Relaxed structures: amorphous Hf54Ta25La21 oxide

A learned potential made each cell by melting and quenching, and DFT then relaxed it at 0 K.

A cell of the glass, with its volume free (Hf18La7O69Ta9), relaxed in r2SCAN+rVV10:
103
Lattice="11.0035 0 0 0 11.0035 0 0 0 11.0035" pbc="T T T"
O 1.985 8.35 0.013
O 2.154 5.835 0.141
Ta 6.318 10.012 0.198
O 2.454 3.348 0.281
O 6.437 0.888 0.596
Ta 0.619 7.142 0.721
O 10.41 8.643 0.815
Ta 10.317 10.77 0.796
Hf 2.865 9.926 0.866
O 3.322 0.92 1.074
Hf 3.619 4.822 1.136
Hf 9.593 3.781 1.287
O 4.326 6.788 1.252
O 10.701 5.565 1.4
O 10.052 1.605 1.589
O 5.568 4.314 1.594
O 8.159 5.292 1.561
O 1.094 10.45 1.719
O 6.051 9.221 1.963
O 8.907 10.422 2.057
La 8.395 8.067 2.161
O 1.371 7.133 2.503
La 5.402 1.84 2.611
O 3.452 9.096 2.576
La 1.514 1.766 2.665
O 8.134 3.061 2.846
O 0.021 3.564 2.825
O 2.714 4.655 2.796
O 6.545 6.791 2.84
Ta 4.852 7.738 2.795
Hf 7.03 4.817 3.268
Hf 8.958 1.181 3.35
Hf 0.57 5.388 3.464
O 10.034 6.849 3.525
O 7.089 0.572 3.678
O 10.665 0.15 3.873
O 3.325 2.53 4.013
O 4.249 6.465 4.137
La 1.019 9.04 4.076
O 5.642 3.77 4.244
O 4.646 0.457 4.293
O 2.048 0.286 4.622
Hf 3.73 4.451 4.77
O 8.307 8.318 4.774
O 5.419 8.625 4.807
O 7.843 5.411 4.963
O 10.32 4.857 5.136
O 1.828 5.042 5.11
O 9.477 1.908 5.19
Hf 6.285 10.486 5.169
Ta 9.207 6.786 5.298
O 2.655 8.203 5.456
Ta 3.415 1.223 5.621
Hf 0.099 0.789 5.757
O 1.372 2.324 5.83
O 10.966 7.356 5.947
Ta 4.237 7.623 5.992
O 0.48 9.877 6.214
O 7.772 10.987 6.277
O 3.836 3.116 6.446
Hf 0.562 4.042 6.429
O 5.018 0.29 6.616
La 8.015 3.131 6.561
O 4.213 5.779 6.628
O 2.662 0.258 7.232
O 9.066 6.454 7.344
O 6.634 5.084 7.449
O 10.1 3.322 7.638
O 4.41 8.654 7.623
O 6.115 2.584 7.756
O 10.799 0.613 7.873
O 1.051 5.28 7.921
O 7.066 8.267 7.873
Hf 4.853 4.143 7.988
Hf 0.02 7.132 7.974
O 1.824 8.061 8.126
Hf 1.148 9.979 8.11
La 8.473 10.144 8.249
Ta 7.359 6.546 8.427
Hf 4.387 10.65 8.432
O 8.332 1.749 8.634
O 10.474 8.925 8.686
O 1.448 2.802 8.873
O 3.274 4.834 9.177
O 4.354 1.487 9.342
Hf 10.269 2.005 9.254
O 6.325 10.821 9.256
La 3.61 7.283 9.559
O 2.58 10.545 9.62
Hf 6.602 1.944 9.663
O 5.787 6.294 9.666
Ta 1.348 4.599 9.766
O 8.31 5.974 9.944
O 0.184 6.32 9.921
O 5.582 3.712 9.965
Hf 2.538 1.641 10.177
O 9.36 0.178 10.268
O 10.73 3.654 10.536
O 0.643 0.953 10.647
O 4.592 9.396 10.6
O 7.719 8.93 10.806
O 7.989 3.215 10.878
Hf 6.888 4.919 10.964

A cell of the glass, with its volume free (Hf18La8O68Ta8), relaxed in r2SCAN+rVV10:
102
Lattice="10.9994 0 0 0 10.9994 0 0 0 10.9994" pbc="T T T"
Hf 4.798 8.624 0.341
O 5.118 2.286 0.447
Ta 3.704 3.715 0.485
O 6.861 8.147 0.689
O 9.402 8.925 0.664
O 10.969 1.318 0.923
O 9.355 6.156 0.886
O 7.707 0.047 1.009
O 0.975 6.945 0.997
O 7.732 3.405 1.11
O 2.324 10.358 1.106
Hf 0.457 8.951 1.207
Ta 9.359 2.405 1.339
Hf 4.334 0.762 1.398
O 2.765 2.317 1.48
O 4.711 4.676 1.726
O 5.294 10.071 1.943
O 10.273 3.86 2.018
Hf 8.365 7.727 2.007
O 4.038 7.891 1.957
Hf 1.437 0.82 2.251
Hf 10.822 5.813 2.411
O 1.582 4.96 2.8
O 10.38 7.857 2.769
O 0.197 10.237 2.775
Hf 7.129 0.026 2.925
O 5.739 1.545 2.887
O 8.718 1.597 3.006
La 6.715 3.876 3.054
O 3.272 0.467 3.229
La 3.513 6.151 3.329
O 7.598 8.99 3.349
O 8.477 6.072 3.394
O 2.038 8.403 3.512
Hf 3.925 9.367 3.534
O 0.394 1.657 3.726
Hf 0.299 8.88 4.396
O 4.623 7.833 4.537
O 5.776 10.317 4.482
O 10.801 5.963 4.632
La 1.164 3.655 4.675
O 5.43 5.144 4.726
O 8.255 10.98 4.747
Ta 9.835 1.146 4.824
O 6.659 2.903 5.163
O 9.872 3.037 5.193
La 4.701 1.399 5.269
Ta 8.94 6.454 5.344
O 9.47 8.405 5.279
O 3.303 10.029 5.448
O 0.185 10.705 5.421
O 2.493 5.781 5.504
O 7.229 7.345 5.546
Ta 7.141 9.234 5.471
O 2.241 1.843 5.949
O 8.143 4.917 6.212
Ta 6.135 4.382 6.255
O 1.122 8.287 6.282
La 3.853 7.679 6.646
Hf 2.023 10.943 6.603
Hf 0.957 6.232 6.696
O 9.584 1.226 6.753
O 6.083 0.611 6.921
O 4.671 3.433 6.895
O 0.611 4.265 6.883
O 5.718 9.055 6.883
O 8.118 9.816 7.021
O 9.955 6.603 7.056
Hf 9.743 3.373 7.354
O 5.825 6.059 7.59
Hf 7.88 0.731 7.758
O 7.744 2.784 7.844
La 10.175 8.975 7.761
O 3.539 0.8 7.897
La 2.52 2.968 8.241
O 3.301 9.383 8.206
O 0.871 10.672 8.227
O 2.273 6.286 8.302
Hf 5.104 10.485 8.325
O 0.088 2.369 8.466
O 9.583 4.537 8.982
Ta 6.358 6.956 9.161
O 8.268 7.805 9.178
O 9.193 10.715 9.21
O 6.724 0.416 9.415
O 0.122 7.093 9.519
O 6.053 8.966 9.51
O 4.316 3.781 9.705
Hf 10.822 0.968 9.834
Hf 2.348 10.368 9.813
Hf 9.298 6.177 9.905
O 1.914 1.332 10.03
La 6.816 3.103 9.985
O 7.264 5.541 9.98
Ta 1.864 6.655 10.17
O 4.82 6.837 10.213
O 9.144 2.097 10.435
O 2.716 8.293 10.522
Hf 7.832 9.793 10.487
O 0.432 9.952 10.471
O 4.328 10.584 10.519
O 2.248 4.898 10.831

A cell of the glass, with its volume free (Hf18La6O65Ta8), relaxed in r2SCAN+rVV10:
97
Lattice="10.93 0 0 0 10.93 0 0 0 10.93" pbc="T T T"
O 9.312 3.369 0.202
O 10.546 0.923 0.321
O 1.921 7.703 0.422
O 8.37 9.578 0.486
O 10.436 7.884 0.692
Hf 8.095 4.764 1.048
O 3.857 9.389 0.971
Hf 3.693 0.587 1.098
O 3.453 4.625 1.1
Ta 3.375 6.41 1.183
La 6.055 9.082 1.385
Ta 10.656 2.781 1.552
O 7.757 6.791 1.559
Hf 9.293 0.024 1.747
O 4.773 2.283 1.683
O 7.998 1.654 1.811
O 4.999 6.863 1.966
Hf 0.937 8.263 2.197
O 1.17 3.675 2.432
O 9.751 4.396 2.42
O 0.013 9.997 2.367
O 5.654 0.172 2.63
O 6.853 4.304 2.635
O 1.966 6.413 2.568
O 2.49 0.897 2.651
Ta 6.37 2.159 2.707
O 10.493 1.455 2.9
O 8.222 9.747 3.142
Hf 6.319 6.219 3.426
O 10.574 7.252 3.42
Hf 0.384 5.292 3.465
O 2.19 9.141 3.505
La 3.088 3.023 3.673
O 5.706 8.501 3.846
Hf 1.156 0.022 4
O 5.357 2.866 4.214
O 7.211 1.339 4.375
Hf 6.582 10.316 4.413
O 7.92 6.708 4.462
Hf 9.204 8.442 4.487
O 4.919 5.637 4.656
O 1.985 4.85 4.822
O 10.567 9.887 4.932
O 1.557 1.752 5.116
La 3.697 8.516 5.241
O 10.526 5.105 5.313
O 7.738 9.352 5.732
O 5.301 0.092 5.814
O 2.271 10.383 5.801
Hf 5.982 2.049 5.98
O 1.647 7.335 6.039
O 3.909 2.806 6.263
O 9.583 7.777 6.412
Hf 4.524 4.911 6.513
La 8.539 5.47 6.494
Ta 1.189 5.61 6.457
O 6.416 4.037 6.631
Hf 2.475 1.333 6.895
O 7.919 1.848 6.883
O 4.477 6.952 6.972
La 0.529 9.298 7.043
O 2.655 4.976 7.445
Hf 8.183 8.747 7.62
O 7.134 7.034 7.655
O 10.825 5.581 7.948
O 9.515 10.329 7.948
O 3.616 0.112 8.154
O 1.087 0.294 8.198
O 5.494 1.954 8.16
O 7.046 10.359 8.247
Ta 8.718 1.08 8.339
O 1.843 2.575 8.415
O 8.559 4.163 8.469
O 5.135 4.925 8.588
Ta 5.364 0.124 8.825
O 10.258 2.11 8.816
Hf 5.41 7.016 8.764
O 1.612 8.166 8.841
Hf 6.75 3.498 8.889
O 4.769 8.988 8.96
O 9.493 7.991 9.16
Hf 10.351 4.108 9.521
O 7.555 1.694 9.652
La 3.1 4 9.751
Ta 1.132 1.218 9.876
Hf 0.362 7.069 9.936
Hf 3.031 8.963 10.043
O 1.116 5.3 10.147
O 6.828 7.741 10.156
O 3.935 6.835 10.264
O 9.362 5.831 10.534
O 2.937 1.789 10.604
O 5.313 0.189 10.662
O 6.685 4.299 10.687
O 1.945 10.536 10.685
O 0.801 3.014 10.807
Ta 8.585 7.722 10.899

A cell of the glass, with its volume free (Hf18La7O69Ta9), relaxed in r2SCAN+rVV10:
103
Lattice="11.1823 0 0 0 11.1823 0 0 0 11.1823" pbc="T T T"
O 3.394 3.149 0.032
O 8.279 2.041 0.349
O 3.116 8.923 0.682
O 4.669 0.367 1.022
Hf 10.187 1.914 1.091
O 1.069 2.398 1.103
O 9.762 3.963 1.074
O 8.3 8.554 1.317
O 7.125 4.477 1.423
O 0.469 8.686 1.423
O 9.736 11.076 1.361
O 10.295 6.374 1.632
O 6.969 10.912 1.74
La 4.937 3.551 1.804
O 1.78 0.119 1.911
Ta 2.097 9.541 2.187
Hf 8.753 5.139 2.506
O 6.359 1.954 2.668
O 2.637 3.694 2.79
Hf 8.471 10.09 2.755
Hf 1.918 1.833 3.001
O 10.966 1.83 3.08
Hf -0.001 7.459 3.059
O 3.838 9.706 3.112
Hf 5.359 11.163 3.142
O 1.757 6.459 3.277
O 3.829 1.375 3.646
O 4.522 5.311 3.584
O 7.333 5.854 3.777
O 9.768 8.837 3.848
O 8.926 3.602 3.857
O 1.32 8.95 3.852
O 8.909 0.606 4.036
O 6.888 9.788 4.024
O 10.055 6.083 4.138
Ta 2.567 5 4.222
Hf 7.431 2.155 4.357
O 5.958 0.866 4.913
Ta 10.678 1.108 4.871
O 1.402 1.288 4.891
Ta 5.858 5.731 4.877
O 0.914 4.483 5.025
O 5.6 7.571 5.06
O 6.119 3.547 5.153
La 3.256 8.383 5.152
Hf 10.091 4.51 5.399
O 3.262 3.519 5.529
Hf 4.391 1.928 5.719
O 3.099 6.122 5.743
Hf 9.812 8.974 5.848
O 4.676 9.987 5.793
O 10.987 10.659 5.794
Hf 6.619 9.2 6.026
O 10.377 2.512 6.071
O 8.198 7.831 6.314
O 7.816 1.91 6.412
O 8.394 4.759 6.481
O 8.533 10.301 6.577
O 5.802 5.452 6.802
O 3.453 0.746 7.076
O 10.907 7.797 7.086
O 2.065 9.21 7.127
Hf 6.873 3.686 7.285
La 1.957 4.681 7.39
O 10.728 4.771 7.383
O 6.439 10.86 7.468
O 5.316 2.429 7.584
O 5.409 8.427 7.677
La 1.288 0.336 7.824
Hf 4.562 10.314 7.826
Ta 8.111 0.603 7.885
O 10.026 0.832 8.027
La 8.883 6.41 8.147
O 1.041 2.736 8.407
Hf 10.21 2.919 8.406
Ta 1.099 8.167 8.398
O 2.355 6.815 8.607
O 8.094 2.517 8.732
O 3.703 4.143 8.8
La 4.807 6.369 8.763
O 6.924 4.837 9.037
O 3.393 9.666 9.349
O 0.592 9.757 9.333
Hf 4.384 2.364 9.457
O 8.098 8.26 9.605
O 5.17 0.34 9.67
O 2.616 1.307 9.715
O 9.568 4.409 9.669
O 10.868 7.205 9.747
O 7.991 11.149 9.755
O 10.836 2.015 10.329
O 1.083 4.647 10.424
Ta 1.61 2.807 10.523
O 5.982 2.679 10.731
Hf 7.777 3.933 10.733
La 10.024 9.527 10.808
O 5.705 6.649 10.898
Hf 10.607 5.595 10.984
Ta 4.295 10.107 10.969
O 8.427 6.077 11.084
Ta 7.246 7.661 11.128
O 5.946 9.297 11.059
Hf 6.775 0.743 11.18

A cell of the glass, with its volume free (Hf18La8O68Ta8), relaxed in r2SCAN+rVV10:
102
Lattice="11.0961 0 0 0 11.0961 0 0 0 11.0961" pbc="T T T"
O 7.383 1.349 0.111
O 4.887 1.55 0.262
O 5.84 4.894 0.323
Ta 3.315 2.639 0.383
O 1.516 3.361 0.412
O 9.818 5.898 0.48
La 8.181 3.624 0.729
O 1.006 7.452 0.787
O 2.447 1.014 0.913
O 2.985 5.75 0.88
Hf 2.809 10.11 0.868
Hf 0.797 5.389 1.003
O 4.828 9.981 0.98
O 9.517 0.186 1.379
Hf 8.519 7.198 1.392
O 9.885 8.628 1.39
O 7.2 9.862 1.373
Ta 4.723 5.61 1.621
O 0.908 10.053 1.564
Hf 6.114 0.578 1.672
La 0.17 1.668 1.831
O 5.334 7.367 1.863
O 3.862 3.549 1.966
O 10.761 4.025 1.971
O 6.431 2.59 2.306
O 8.077 5.532 2.471
O 2.854 8.72 2.456
Hf 0.76 8.262 2.731
Hf 8.729 10.071 2.781
O 9.039 2.715 3.054
O 0.116 6.316 3.053
O 7.936 8.086 3.214
Hf 4.71 8.944 3.21
O 7.506 0.488 3.337
O 5.002 10.973 3.335
O 5.142 5.183 3.474
Hf 9.719 4.649 3.581
O 10.419 9.4 3.688
Ta 7.365 2.359 3.975
Hf 4.003 3.431 4.046
O 0.421 1.417 4.145
O 2.019 3.933 4.187
Hf 7.213 6.393 4.276
O 7.578 4.215 4.521
O 5.528 7.659 4.582
O 5.482 2.125 4.668
O 2.949 1.745 4.943
O 1.023 8.382 4.894
O 3.647 9.616 4.857
O 9.129 6.097 4.992
O 9.288 10.955 5.15
O 10.745 3.973 5.177
Ta 1.137 2.641 5.313
O 2.814 6.944 5.36
Hf 4.433 0.477 5.473
Ta 10.621 9.576 5.654
O 4.226 4.385 5.774
O 7.965 2.078 5.909
La 0.488 6.186 5.934
Hf 4.579 6.38 6.038
O 6.599 6.008 6.227
Ta 2.494 8.838 6.283
O 1.095 10.278 6.413
O 6.114 10.613 6.403
O 9.979 8.054 6.531
Ta 9.209 0.954 6.802
O 10.803 1.891 6.882
La 8.263 4.426 6.868
O 1.951 3.299 7.082
O 4.583 1.698 7.22
O 4.249 8.054 7.202
O 3.542 10.386 7.184
O 9.63 10.28 7.473
Hf 3.967 3.571 7.604
O 1.601 7.71 7.575
Ta 5.288 9.62 7.72
O 10.496 4.759 7.89
O 4.022 5.638 8.044
O 6.002 3.8 8.179
O 8.493 6.587 8.184
O 6.752 8.456 8.217
Hf 8.809 8.59 8.308
O 8.416 1.336 8.527
La 0.627 3.042 9.091
La 6.056 1.724 9.164
La 6.281 5.998 9.178
O 5.458 10.493 9.397
Hf 9.857 5.841 9.498
O 10.296 7.915 9.545
O 3.409 3.058 9.601
La 2.688 7.04 9.585
O 8.294 4.548 9.706
O 8.192 9.836 9.899
O 0.773 5.36 10.026
O 4.848 7.775 10.096
O 10.938 10.919 10.062
O 2.121 9.289 10.343
Hf 9.113 0.551 10.439
O 10.015 2.377 10.737
Hf 6.273 9.078 10.741
O 7.448 7.398 10.872
Hf 0.091 9.166 10.904

A cell of the glass, with its volume free (Hf18La6O65Ta8), relaxed in r2SCAN+rVV10:
97
Lattice="10.8644 0 0 0 10.8644 0 0 0 10.8644" pbc="T T T"
O 5.856 4.979 0.17
O 8.106 2.966 0.327
O 5.142 10.236 0.34
O 3.064 6.762 0.5
O 0.345 6.098 0.599
Hf 4.189 8.394 0.603
Ta 9.39 6.347 0.733
O 9.662 0.815 0.938
O 0.572 9.44 0.868
O 5.527 2.303 1.239
Hf 9.421 9.738 1.203
O 1.475 0.961 1.368
O 10.484 3.385 1.51
O 7.382 9.772 1.458
O 8.151 5.188 1.554
O 3.138 9.647 1.748
Hf 6.114 0.479 1.893
O 2.656 3.244 1.924
O 9.206 7.722 1.96
Hf 6.092 5.793 2.107
Ta 8.589 3.126 2.231
La 2.07 5.946 2.333
O 5.201 7.658 2.295
Ta 0.975 2.476 2.467
Ta 1.51 10.055 2.457
O 7.66 1.567 2.632
O 4.381 5.095 2.788
Hf 4.477 3.032 2.854
O 6.655 3.963 3.133
O 1.055 8.224 3.063
O 10.017 10.078 3.206
O 4.816 0.916 3.326
O 9.973 2.102 3.565
O 1.247 0.921 3.835
O 1.11 4.07 3.768
O 9.148 4.458 3.808
O 6.8 6.557 3.977
O 3.155 7.121 4.268
La 9.039 8.013 4.44
Hf 5.258 8.077 4.447
O 2.524 9.767 4.35
Ta 10.216 0.516 4.607
O 7.009 9.138 4.634
O 3.773 3.06 4.651
Hf 7.466 4.858 4.916
O 0.374 6.712 4.888
Ta 1.657 8.218 5.025
Hf 10.756 4.796 5.156
O 8.453 0.436 5.357
La 3.502 0.832 5.552
O 0.034 9.42 5.563
O 7.542 3 5.807
La 3.533 5.234 5.757
O 4.888 9.673 5.789
O 8.887 5.974 5.982
O 5.78 4.652 6.069
O 4.993 7.215 6.15
Hf 6.898 10.151 6.424
O 10.671 0.907 6.46
O 5.89 1.123 6.505
O 10.09 3.475 6.475
O 1.436 4.639 6.58
O 2.344 7.827 6.78
O 8.503 8.692 6.878
Hf 8.852 2.012 6.994
Ta 5.923 2.975 7.015
O 3.967 2.904 7.095
Hf 4.08 8.731 7.565
Hf 10.154 9.929 7.563
O 3.062 10.471 7.569
O 8.417 0.217 7.928
Hf 9.051 6.864 7.95
Hf 0.433 3.776 8.181
O 7.1 6.226 8.204
O 10.663 8.117 8.24
O 6.015 9.424 8.209
O 7.258 2.651 8.355
O 4.134 6.587 8.529
O 1.751 2.201 8.598
O 10.34 5.492 8.559
O 9.801 2.536 8.798
O 5.352 4.114 8.786
Hf 3.345 3.295 8.945
O 10.858 0.044 9.149
O 1.972 4.682 9.343
Ta 5.703 6.063 9.363
La 1.593 6.938 9.399
O 3.272 8.817 9.604
La 2.25 0.169 9.812
O 4.303 1.947 9.936
Hf 9.093 1.066 9.971
O 8.701 7.048 10.058
Hf 6.769 9.674 10.121
O 8.782 9.748 10.122
O 7.01 0.846 10.279
Hf 6.24 2.797 10.309
O 5.919 7.694 10.449
